Relaxed structures from a DFT study of these cases:
- an O vacancy near the interface of amorphous Al2O3 on amorphous In3GaZn2O8
- an O vacancy with added NH near the interface of amorphous Al2O3 on amorphous In3GaZn2O8

They can include metastable forms and reference structures, such as a clean host or a free molecule. Learned potentials proposed many of the starting structures, and made any amorphous part.

A periodic cell (Al52Ga10HIn30NO157Zn20), relaxed in r2SCAN:
271
Lattice="11 0 0 0 11 0 0 0 26.1985" pbc="T T T"
O 0.34 10.07 0.211
O 7.54 9.469 0.253
In 8.238 3.511 0.401
In 2.55 3.744 0.644
O 5.542 7.153 0.624
Zn 6.943 0.234 0.825
Zn 3.602 0.339 0.785
O 9.227 5.178 1.004
Ga 5.728 5.263 1.052
In 3.469 7.452 1.109
In 9.396 9.112 1.095
O 5.972 3.188 1.157
O 1.321 7.732 1.166
O 3.85 5.216 1.419
In 0.09 6.03 1.428
Zn 0.043 2.422 1.631
O 9.176 2.237 1.715
O 3.275 9.673 1.74
O 3.292 2.042 1.91
Zn 1.341 9.723 1.96
O 1.036 3.978 2.273
O 5.846 0.11 2.432
O 9.443 7.487 2.412
O 0.863 0.791 2.563
O 8.848 10.53 2.568
Zn 8.457 5.725 2.712
In 5.325 2.119 2.802
O 6.527 5.631 2.755
O 3.945 7.263 3.169
Zn 4.125 5.193 3.421
Ga 10.321 0.098 3.512
Ga 2.337 1.549 3.466
Zn 8.867 2.74 3.536
O 0.574 6.516 3.615
O 0.236 9.441 3.622
In 4.292 9.466 3.567
O 7.16 1.975 3.935
O 9.442 4.515 4.015
Ga 10.193 7.733 4.121
O 4.711 3.533 4.205
O 6.16 8.927 4.206
In 7.266 10.707 4.15
O 3.562 0.391 4.262
In 0.651 4.44 4.319
Zn 2.318 7.13 4.292
O 10.049 1.517 4.599
In 6.418 6.892 4.571
O 2.658 5.298 4.826
O 1.775 2.589 4.875
O 8.542 7.138 5.013
O 2.95 8.737 5.205
Zn 1.179 9.496 5.361
In 6.319 2.89 5.625
O 8.858 10.174 5.557
O 6.854 5.007 5.681
O 10.852 8.105 5.893
Zn 4.307 0.524 6.04
O 6.342 0.497 5.972
In 8.963 5.003 6.065
In 3.153 3.9 6.191
O 0.114 4.852 6.308
O 5.148 6.936 6.261
In 9.169 1.053 6.466
Zn 1.18 1.599 6.502
O 4.527 2.39 6.614
O 8.139 2.96 6.735
In 8.886 8.422 6.84
O 1.19 10.67 6.84
Zn 0.397 6.577 7.064
In 3.894 8.282 7.108
Zn 5.859 5.49 7.313
O 10.624 1.99 7.508
O 4.291 10.325 7.602
O 2.129 2.836 7.712
O 9.372 6.442 7.652
O 1.798 7.779 7.84
O 7.159 8.749 7.96
In 6.427 10.772 7.986
O 4.177 4.727 8.078
Ga 0.943 9.486 8.195
O 8.36 0.553 8.364
In 3.991 2.564 8.704
In 7.781 2.772 8.838
O 10.184 9.172 8.765
O 5.947 1.718 8.901
O 6.838 4.83 8.904
In 0.393 3.02 9.093
Zn 8.652 5.597 9.244
O 4.37 8.063 9.222
O 9.449 3.845 9.675
Zn 2.319 7.526 9.78
O 1.822 9.665 9.819
In 6.565 8.177 9.886
In 3.959 10.13 9.865
O 3.263 1.096 10.014
In 9.279 0.07 10.148
In 4.864 5.19 10.053
O 6.081 10.219 10.18
O 1.909 3.722 10.328
Ga 10.173 8.054 10.304
O 10.861 1.341 10.363
O 8.516 7.213 10.38
O 0.555 6.91 10.548
Zn 1.494 0.433 10.659
O 4.665 3.244 10.724
Zn 5.97 1.625 10.913
O 7.961 1.654 10.858
O 3.237 6.322 11.022
O 6.021 6.527 11.132
O 9.869 9.511 11.493
Ga 3.025 2.724 11.556
In 1.476 5.313 11.742
In 9.219 2.961 11.832
O 3.719 9.54 12.001
Zn 7.868 6.394 12.103
O 2.095 1.28 12.318
O 10.904 3.974 12.273
In 4.485 7.493 12.287
O 7.864 4.514 12.47
O 5.267 1.226 12.668
O 6.241 8.579 12.679
O 2.901 4.079 12.817
Zn 5.516 10.349 12.792
O 9.996 1.405 13.281
Ga 9.908 8.953 13.269
O 8.693 7.554 13.463
Ga 0.813 1.432 13.582
In 2.452 9.488 13.65
O 0.615 8.41 13.727
O 0.917 5.714 13.881
Al 0.021 4.242 13.985
O 3.405 7.547 14.004
Ga 5.834 2.064 14.179
O 5.647 3.912 14.208
Al 7.496 4.229 14.185
Zn 3.818 4.521 14.345
O 7.645 2.395 14.405
In 7.118 8.48 14.578
O 1.305 10.973 14.591
O 0.952 2.913 14.671
O 6.346 10.446 14.668
N 9.412 4.446 14.844
O 9.389 9.903 14.799
Al 0.732 7.079 14.899
In 9.062 1.028 15.158
O 7.24 5.735 15.302
H 9.447 3.584 15.384
O 3.024 9.386 15.734
O 10.181 7.236 15.816
O 5.202 1.569 15.908
O 4.031 5.767 15.906
Al 8.957 5.923 15.897
Al 3.614 7.636 15.852
O 5.591 7.692 15.951
O 1.886 6.852 16.187
Al 6.11 0.063 16.278
O 2.982 3.524 16.277
Al 9.75 8.938 16.289
Al 1.784 10.537 16.287
Al 1.185 2.66 16.423
Al 5.758 5.857 16.373
O 10.32 2.115 16.604
O 8.059 8.485 16.621
Al 2.366 5.187 16.713
O 7.79 0.408 16.788
O 1.967 1.168 16.914
Al 4.517 2.87 16.946
O 0.25 9.719 16.95
O 0.638 4.279 17.102
O 5.726 4.176 17.201
O 5.465 9.857 17.396
Al 9.764 3.549 17.511
O 8.865 5.123 17.484
Al 6.518 8.286 17.486
O 8.017 2.873 17.888
O 3.813 7.762 17.865
O 6.608 6.407 17.957
Al 7.243 4.457 18.112
O 2.556 10.28 18.223
Al 4.053 9.418 18.347
Al 7.89 1.209 18.359
O 4.183 2.038 18.449
O 2.538 5.311 18.467
Al 2.511 1.157 18.732
Al 0.8 9.628 18.692
O 1.408 2.575 18.929
Al 2.688 6.972 18.968
Al 1.102 4.374 19.111
O 6.441 0.603 19.179
O 1.301 8.005 19.17
O 6.796 8.558 19.245
O 10.16 3.482 19.264
O 10.126 9.093 19.301
O 9.31 0.883 19.376
O 0.004 5.749 19.457
O 0.749 0.2 19.615
Al 10.867 1.851 19.622
Al 7.185 6.826 19.688
O 7.476 4.765 19.872
Al 10.641 7.441 19.925
Al 5.049 1.562 19.968
Al 9.403 5.053 20.009
O 8.895 6.822 20.058
O 4.499 9.38 20.144
Al 6.35 10.009 20.296
Al 9.46 10.358 20.287
O 3.334 0.898 20.409
O 3.396 6.803 20.57
O 1.803 4.344 20.937
O 5.898 6.415 20.868
O 5.885 2.858 20.964
O 7.943 10.225 21.081
Al 6.103 4.662 21.32
Al 4.795 7.791 21.303
O 5.541 0.387 21.401
O 0.393 1.902 21.354
Al 0.917 0.187 21.516
Al 3.767 10.503 21.496
O 0.137 7.425 21.637
O 2.053 9.835 21.574
O 9.806 4.651 21.679
Al 2.917 5.522 21.674
O 10.373 10.403 21.778
O 6.137 8.806 21.973
Al 1.35 3.11 22.115
O 4.336 4.589 22.215
Al 6.469 1.701 22.299
Al 1.676 8.164 22.413
Al 0.096 5.764 22.567
O 3.601 8.286 22.597
O 8.136 2.279 22.692
Al 7.526 9.578 22.667
O 7.152 4.857 22.831
O 1.873 6.323 22.847
O 2.743 2.412 23.013
Al 8.77 4.058 22.983
O 3.956 10.918 23.313
O 0.63 4.061 23.361
O 0.994 0.409 23.471
Al 4.116 3.409 23.521
O 8.935 8.891 23.497
Al 10.406 9.986 23.471
O 7.011 0.084 23.588
O 5.561 2.394 23.692
O 9.826 5.895 23.827
Al 2.63 0.866 23.905
O 0.706 8.798 23.879
O 4.964 6.426 24.089
Al 6.512 5.754 24.243
Al 4.107 7.899 24.224
Al 8.485 1.464 24.264
Al 5.386 10.792 24.364
Al 9.21 7.375 24.453
O 9.796 0.314 24.592
O 9.303 3.355 24.603
O 5.354 9.087 24.825
O 7.513 7.1 24.861
Al 0.024 3.873 24.981
O 3.98 3.389 25.302
Al 0.504 0.616 25.377
O 2.783 8.049 25.358
O 2.325 0.645 25.584
Al 5.656 2.583 25.601
O 6.557 4.59 25.576
Al 0.988 8.407 25.64
O 7.428 1.775 25.666
O 5.16 0.76 25.837
O 10.226 7.778 25.829
Al 6.514 8.205 25.841
O 0.42 2.344 25.867
O 0.995 4.965 25.98

A periodic cell (Al52Ga10HIn30NO157Zn20), relaxed in r2SCAN:
271
Lattice="11 0 0 0 11 0 0 0 26.1985" pbc="T T T"
O 7.543 9.478 0.25
O 0.332 10.07 0.212
In 8.245 3.525 0.397
In 2.555 3.751 0.641
O 5.549 7.167 0.631
Zn 6.936 0.24 0.814
Zn 3.595 0.342 0.772
O 9.221 5.189 1.02
Ga 5.733 5.276 1.052
In 3.471 7.458 1.106
In 9.399 9.112 1.081
O 5.975 3.197 1.156
O 1.318 7.736 1.163
O 3.854 5.222 1.421
In 0.087 6.035 1.414
Zn 0.048 2.427 1.625
O 9.18 2.245 1.716
O 3.271 9.68 1.742
O 3.291 2.039 1.913
Zn 1.336 9.717 1.962
O 1.038 3.986 2.268
O 5.853 0.112 2.437
O 9.443 7.498 2.413
O 0.861 0.797 2.569
O 8.854 10.521 2.58
Zn 8.456 5.732 2.726
In 5.333 2.122 2.796
O 6.521 5.636 2.766
O 3.937 7.267 3.171
Zn 4.124 5.187 3.423
Ga 10.326 0.101 3.514
Ga 2.341 1.545 3.473
Zn 8.868 2.73 3.54
O 0.568 6.516 3.619
O 0.242 9.445 3.638
In 4.285 9.462 3.571
O 7.159 1.97 3.949
O 9.436 4.507 4.023
Ga 10.191 7.738 4.124
O 4.706 3.522 4.21
O 6.149 8.93 4.226
In 7.267 10.703 4.156
O 3.552 0.378 4.279
In 0.644 4.442 4.316
Zn 2.312 7.125 4.293
O 10.034 1.502 4.622
In 6.411 6.891 4.58
O 2.655 5.291 4.828
O 1.763 2.581 4.885
O 8.538 7.131 5.018
O 2.943 8.723 5.224
Zn 1.176 9.495 5.38
In 6.311 2.881 5.636
O 8.838 10.163 5.589
O 6.848 4.996 5.691
O 10.844 8.099 5.906
O 6.349 0.498 6
Zn 4.312 0.503 6.05
In 8.956 4.993 6.07
In 3.135 3.888 6.196
O 0.107 4.844 6.311
O 5.147 6.927 6.274
In 9.142 1.042 6.491
Zn 1.161 1.593 6.516
O 4.512 2.375 6.621
O 8.124 2.955 6.768
In 8.875 8.408 6.853
O 1.179 10.661 6.866
Zn 0.386 6.567 7.071
In 3.876 8.259 7.122
Zn 5.854 5.477 7.324
O 10.604 1.976 7.529
O 4.294 10.306 7.619
O 2.11 2.836 7.733
O 9.356 6.426 7.667
O 1.775 7.761 7.873
O 7.151 8.742 7.977
In 6.424 10.763 8.016
O 4.161 4.713 8.075
Ga 0.915 9.471 8.214
O 8.348 0.559 8.415
In 3.981 2.537 8.702
O 10.161 9.155 8.794
O 5.939 1.709 8.936
In 7.774 2.779 8.873
O 6.819 4.829 8.928
In 0.36 3.015 9.105
O 4.357 8.024 9.227
Zn 8.634 5.6 9.267
O 9.432 3.856 9.742
Zn 2.265 7.509 9.82
O 1.795 9.649 9.839
In 6.535 8.138 9.882
In 3.932 10.108 9.866
O 3.227 1.078 10.003
In 4.796 5.205 10.048
In 9.245 0.084 10.21
O 6.059 10.177 10.221
Ga 10.142 8.06 10.345
O 10.832 1.351 10.414
O 1.798 3.741 10.391
O 8.487 7.207 10.418
O 0.511 6.909 10.625
Zn 1.466 0.422 10.674
O 4.604 3.25 10.719
Zn 5.944 1.683 10.937
O 7.946 1.695 10.921
O 3.186 6.309 11.049
O 5.995 6.495 11.156
O 9.849 9.517 11.539
Ga 2.962 2.739 11.555
In 1.408 5.319 11.845
In 9.228 2.977 11.911
O 3.71 9.492 11.985
Zn 7.849 6.431 12.163
O 2.082 1.272 12.324
In 4.471 7.447 12.316
O 10.821 4.048 12.499
O 7.88 4.559 12.619
O 5.286 1.174 12.659
O 6.229 8.543 12.728
Zn 5.531 10.307 12.675
O 2.859 4.077 12.815
Ga 9.925 8.945 13.318
O 10.018 1.443 13.371
O 8.681 7.572 13.518
Ga 0.851 1.407 13.643
In 2.457 9.441 13.648
O 0.617 8.344 13.745
O 3.39 7.524 14.018
O 1.018 5.647 14.072
Ga 5.864 1.878 14.231
O 5.464 3.736 14.182
Al 0.104 4.184 14.225
Al 7.152 4.203 14.162
Zn 3.66 4.365 14.445
O 7.65 2.459 14.46
In 7.138 8.58 14.604
O 1.305 10.904 14.587
O 6.366 10.554 14.668
O 1.076 2.829 14.773
O 9.398 9.911 14.835
H 8.993 3.65 14.993
Al 0.749 7.071 14.987
In 9.153 1.075 15.264
N 9.655 4.336 15.341
O 7.232 5.586 15.348
O 3.095 9.388 15.721
O 4.036 5.77 15.905
O 10.182 7.224 15.867
Al 3.641 7.636 15.861
O 5.631 7.679 15.932
O 5.248 1.551 15.987
Al 8.935 5.925 15.992
Al 6.159 0.06 16.337
O 3.043 3.533 16.317
O 1.92 6.915 16.269
Al 9.768 8.937 16.323
Al 1.841 10.507 16.28
Al 5.74 5.856 16.425
Al 1.275 2.619 16.569
O 8.068 8.469 16.629
Al 2.392 5.214 16.736
O 7.847 0.392 16.813
O 10.456 2.011 16.757
O 2.129 1.119 16.879
O 0.296 9.702 16.936
Al 4.555 2.864 16.991
O 0.73 4.331 17.071
O 5.729 4.185 17.244
Al 9.822 3.655 17.258
O 5.5 9.836 17.406
Al 6.529 8.268 17.504
O 8.867 5.237 17.647
O 8.055 2.902 17.77
O 3.868 7.751 17.879
O 6.586 6.43 17.973
Al 7.268 4.447 18.128
O 2.593 10.244 18.234
Al 7.923 1.267 18.351
Al 4.091 9.402 18.363
O 4.208 2.041 18.485
O 2.581 5.318 18.486
Al 2.552 1.124 18.726
Al 0.829 9.628 18.678
O 1.453 2.579 18.774
Al 2.705 6.983 18.968
O 10.217 3.526 19.121
Al 1.103 4.389 19.068
O 6.47 0.637 19.165
O 1.323 8.021 19.186
O 6.819 8.568 19.258
O 10.137 9.117 19.272
O 9.316 0.914 19.378
O 0.05 5.789 19.447
O 0.782 0.228 19.537
Al 10.877 1.88 19.478
Al 7.198 6.83 19.701
O 7.463 4.755 19.881
Al 9.428 5.061 19.889
Al 10.646 7.463 19.916
Al 5.068 1.571 19.989
O 8.909 6.832 20.041
O 4.524 9.388 20.153
Al 6.369 10.025 20.294
Al 9.46 10.38 20.264
O 3.334 0.9 20.423
O 3.415 6.82 20.573
O 1.823 4.331 20.897
O 5.915 6.427 20.884
O 5.893 2.862 20.983
O 7.956 10.241 21.081
O 0.425 1.93 21.239
Al 6.121 4.668 21.318
Al 4.812 7.797 21.316
Al 0.937 0.221 21.439
O 5.558 0.393 21.394
O 2.054 9.848 21.55
Al 3.773 10.499 21.497
O 9.812 4.659 21.597
Al 2.921 5.518 21.644
O 0.12 7.464 21.633
O 10.398 10.431 21.734
O 6.148 8.817 21.991
Al 1.344 3.115 22.077
O 4.341 4.602 22.214
Al 6.49 1.708 22.311
Al 1.675 8.177 22.391
Al 0.077 5.776 22.5
O 3.6 8.306 22.597
O 8.152 2.304 22.69
Al 7.538 9.6 22.668
O 7.161 4.869 22.832
O 1.856 6.322 22.802
O 2.735 2.433 23.006
Al 8.804 4.112 22.956
O 0.601 4.058 23.323
O 3.959 10.935 23.305
O 0.985 0.443 23.433
Al 10.434 10.024 23.43
Al 4.117 3.417 23.513
O 8.96 8.92 23.482
O 7.009 0.102 23.582
O 5.562 2.402 23.695
O 9.786 5.897 23.754
Al 2.621 0.877 23.879
O 0.722 8.827 23.868
O 4.972 6.448 24.094
Al 6.52 5.769 24.236
Al 4.107 7.916 24.222
Al 8.517 1.514 24.263
Al 9.216 7.389 24.416
Al 5.387 10.809 24.358
O 9.807 0.334 24.578
O 9.315 3.371 24.6
O 7.521 7.123 24.847
O 5.346 9.107 24.835
Al 0.045 3.857 24.959
O 3.98 3.397 25.3
Al 0.505 0.615 25.366
O 2.781 8.045 25.357
O 2.324 0.623 25.558
Al 5.66 2.593 25.596
O 6.562 4.612 25.58
Al 0.987 8.412 25.627
O 7.437 1.792 25.66
O 5.165 0.77 25.841
O 10.234 7.764 25.804
Al 6.515 8.216 25.833
O 0.436 2.341 25.863
O 0.993 4.961 25.964

A periodic cell (Al52Ga10HIn30NO157Zn20), relaxed in r2SCAN:
271
Lattice="11 0 0 0 11 0 0 0 26.1985" pbc="T T T"
O 0.311 10.064 0.211
O 7.527 9.47 0.257
In 8.238 3.516 0.388
In 2.546 3.768 0.636
O 5.545 7.165 0.636
Zn 6.902 0.231 0.807
Zn 3.564 0.358 0.764
O 9.209 5.185 1.017
Ga 5.729 5.276 1.052
In 3.467 7.465 1.105
In 9.384 9.105 1.082
O 5.96 3.195 1.162
O 1.311 7.734 1.159
O 3.85 5.229 1.425
In 0.077 6.035 1.405
Zn 0.044 2.444 1.618
O 9.177 2.252 1.721
O 3.266 9.692 1.738
O 3.291 2.054 1.909
Zn 1.33 9.71 1.951
O 1.03 4.009 2.262
O 9.45 7.494 2.424
O 5.853 0.115 2.452
O 0.866 0.811 2.557
O 8.859 10.516 2.589
Zn 8.456 5.73 2.724
In 5.329 2.128 2.812
O 6.519 5.639 2.773
O 3.95 7.287 3.165
Zn 4.15 5.21 3.422
Ga 10.336 0.113 3.499
Ga 2.344 1.552 3.464
Zn 8.877 2.747 3.542
O 0.591 6.54 3.627
O 0.255 9.458 3.635
In 4.311 9.488 3.552
O 7.166 1.983 3.953
O 9.451 4.523 4.027
Ga 10.208 7.752 4.133
O 4.718 3.542 4.228
O 6.168 8.942 4.226
In 7.286 10.715 4.165
O 3.573 0.407 4.277
In 0.667 4.47 4.315
Zn 2.337 7.151 4.3
O 10.044 1.509 4.612
In 6.441 6.909 4.585
O 2.684 5.318 4.837
O 1.782 2.606 4.868
O 8.56 7.156 5.038
O 2.991 8.751 5.223
Zn 1.214 9.507 5.362
In 6.346 2.896 5.649
O 8.846 10.179 5.613
O 6.874 5.014 5.692
O 10.871 8.13 5.911
O 6.367 0.503 6.008
Zn 4.335 0.52 6.054
In 8.986 5.015 6.077
In 3.185 3.881 6.162
O 0.136 4.875 6.309
O 5.223 6.979 6.316
In 9.176 1.063 6.492
Zn 1.195 1.614 6.496
O 4.553 2.386 6.635
O 8.158 2.978 6.776
O 1.232 10.688 6.841
In 8.892 8.434 6.878
Zn 0.427 6.6 7.061
In 3.939 8.308 7.13
Zn 5.909 5.501 7.336
O 10.643 2.014 7.502
O 4.322 10.346 7.647
O 2.16 2.843 7.715
O 9.396 6.456 7.67
O 1.849 7.799 7.838
In 6.463 10.797 8.03
O 4.222 4.731 8.09
O 7.217 8.784 8.093
Ga 0.969 9.497 8.185
O 8.387 0.6 8.421
In 4.022 2.589 8.72
O 10.212 9.197 8.757
O 5.98 1.767 8.945
In 7.844 2.807 8.897
O 6.886 4.837 8.934
In 0.424 3.007 9.1
Zn 8.696 5.617 9.266
O 4.411 8.083 9.29
O 9.529 3.891 9.749
Zn 2.409 7.578 9.771
O 1.859 9.678 9.81
In 3.986 10.166 9.896
In 6.619 8.236 10.046
O 3.269 1.143 10.062
In 4.904 5.192 10.05
In 9.279 0.122 10.218
O 6.093 10.297 10.224
O 1.981 3.733 10.319
Ga 10.164 8.109 10.293
O 10.902 1.34 10.359
O 0.567 6.966 10.438
O 8.551 7.208 10.443
Zn 1.496 0.393 10.696
O 4.676 3.278 10.807
Zn 6.018 1.628 10.946
O 8.013 1.738 10.918
O 3.231 6.287 11.041
O 6.072 6.462 11.188
Ga 3.045 2.647 11.541
In 1.36 5.385 11.528
O 9.902 9.538 11.512
In 9.326 2.94 12.007
O 3.708 9.499 12.008
Zn 7.939 6.331 12.17
O 0.161 3.786 12.301
In 4.532 7.469 12.273
O 2.079 1.246 12.352
O 6.283 8.612 12.582
O 5.229 1.227 12.663
O 8.136 4.529 12.731
Zn 5.478 10.347 12.813
O 2.83 3.915 12.998
O 10.006 1.28 13.29
Ga 9.917 8.965 13.302
O 8.682 7.591 13.466
Ga 0.795 1.21 13.635
Al 1.189 3.933 13.704
O 0.591 8.259 13.681
In 2.446 9.313 13.654
O 0.989 5.62 13.863
O 3.485 7.443 13.993
Ga 5.877 2.024 14.167
O 5.755 3.881 14.221
O 7.69 2.279 14.328
Al 7.622 4.146 14.41
Zn 3.991 4.532 14.38
In 7.106 8.45 14.572
O 1.285 10.763 14.586
O 6.285 10.382 14.668
O 0.987 2.647 14.793
H 10.069 3.993 14.83
O 9.416 9.9 14.832
Al 0.682 6.951 14.9
In 9.135 1.069 15.254
N 9.29 4.229 15.425
O 7.26 5.738 15.398
O 3.078 9.315 15.71
O 5.239 1.56 15.899
O 4.065 5.746 15.928
O 10.179 7.188 15.85
Al 3.638 7.587 15.863
O 5.605 7.687 15.957
Al 8.934 5.924 16.101
O 1.902 6.811 16.141
Al 6.104 0.033 16.275
O 3.019 3.504 16.262
Al 9.766 8.908 16.301
Al 1.835 10.438 16.29
Al 5.773 5.864 16.443
Al 1.215 2.569 16.601
O 8.078 8.44 16.634
Al 2.367 5.151 16.708
O 7.781 0.373 16.784
O 10.407 1.95 16.789
O 2.101 1.07 16.852
O 0.283 9.656 16.941
Al 4.533 2.842 16.95
O 0.681 4.292 17.021
Al 9.694 3.577 17.237
O 5.715 4.169 17.237
O 5.47 9.837 17.41
Al 6.536 8.284 17.506
O 8.828 5.204 17.747
O 7.986 2.859 17.826
O 3.808 7.719 17.862
O 6.55 6.435 18.009
Al 7.212 4.409 18.18
O 2.572 10.204 18.216
Al 7.876 1.205 18.342
O 4.195 2.002 18.443
Al 4.07 9.364 18.36
O 2.529 5.287 18.456
Al 2.533 1.088 18.695
O 1.424 2.546 18.72
Al 0.799 9.595 18.678
Al 1.041 4.359 19.025
Al 2.668 6.943 18.965
O 10.194 3.49 19.107
O 6.439 0.602 19.188
O 1.294 7.988 19.18
O 6.805 8.574 19.265
O 10.112 9.09 19.279
O 9.285 0.866 19.359
Al 10.844 1.841 19.444
O 0.014 5.768 19.431
O 0.766 0.201 19.517
Al 7.166 6.832 19.718
O 7.412 4.734 19.917
Al 9.388 5.042 19.852
Al 10.612 7.438 19.916
Al 5.037 1.551 19.972
O 8.876 6.817 20.051
O 4.493 9.361 20.153
Al 6.339 10.013 20.308
Al 9.422 10.347 20.266
O 3.309 0.881 20.395
O 3.389 6.79 20.562
O 1.796 4.303 20.871
O 5.887 6.423 20.901
O 5.845 2.845 20.979
O 7.925 10.231 21.099
O 0.405 1.905 21.209
Al 6.087 4.656 21.325
Al 4.776 7.782 21.317
Al 0.91 0.198 21.416
O 5.515 0.378 21.402
O 2.031 9.832 21.545
Al 3.748 10.49 21.489
O 9.777 4.646 21.578
Al 2.885 5.489 21.63
O 0.092 7.447 21.628
O 10.375 10.411 21.725
O 6.113 8.809 22.001
Al 1.315 3.092 22.054
O 4.31 4.59 22.216
Al 6.452 1.697 22.302
Al 1.646 8.153 22.388
Al 0.044 5.754 22.483
O 3.566 8.277 22.597
O 8.118 2.285 22.68
Al 7.509 9.583 22.68
O 7.131 4.849 22.836
O 1.824 6.294 22.788
Al 8.774 4.087 22.935
O 2.706 2.414 22.995
O 0.569 4.032 23.302
O 3.924 10.914 23.306
O 0.949 0.426 23.429
Al 10.416 10.017 23.425
Al 4.087 3.399 23.509
O 8.94 8.91 23.485
O 6.984 0.091 23.59
O 5.533 2.385 23.695
O 9.772 5.884 23.753
Al 2.585 0.86 23.87
O 0.699 8.81 23.865
O 4.957 6.44 24.108
Al 6.505 5.758 24.237
Al 4.09 7.907 24.22
Al 8.478 1.492 24.254
Al 9.206 7.377 24.413
Al 5.357 10.804 24.356
O 9.777 0.322 24.576
O 9.285 3.361 24.587
O 7.508 7.113 24.844
O 5.329 9.1 24.834
Al 0.018 3.852 24.942
O 3.961 3.393 25.297
Al 0.471 0.612 25.364
O 2.767 8.043 25.356
O 2.292 0.625 25.553
Al 5.641 2.591 25.599
O 6.549 4.603 25.583
Al 0.971 8.405 25.622
O 7.413 1.785 25.663
O 5.143 0.764 25.843
O 10.22 7.751 25.809
Al 6.503 8.209 25.827
O 0.401 2.338 25.856
O 0.974 4.954 25.949
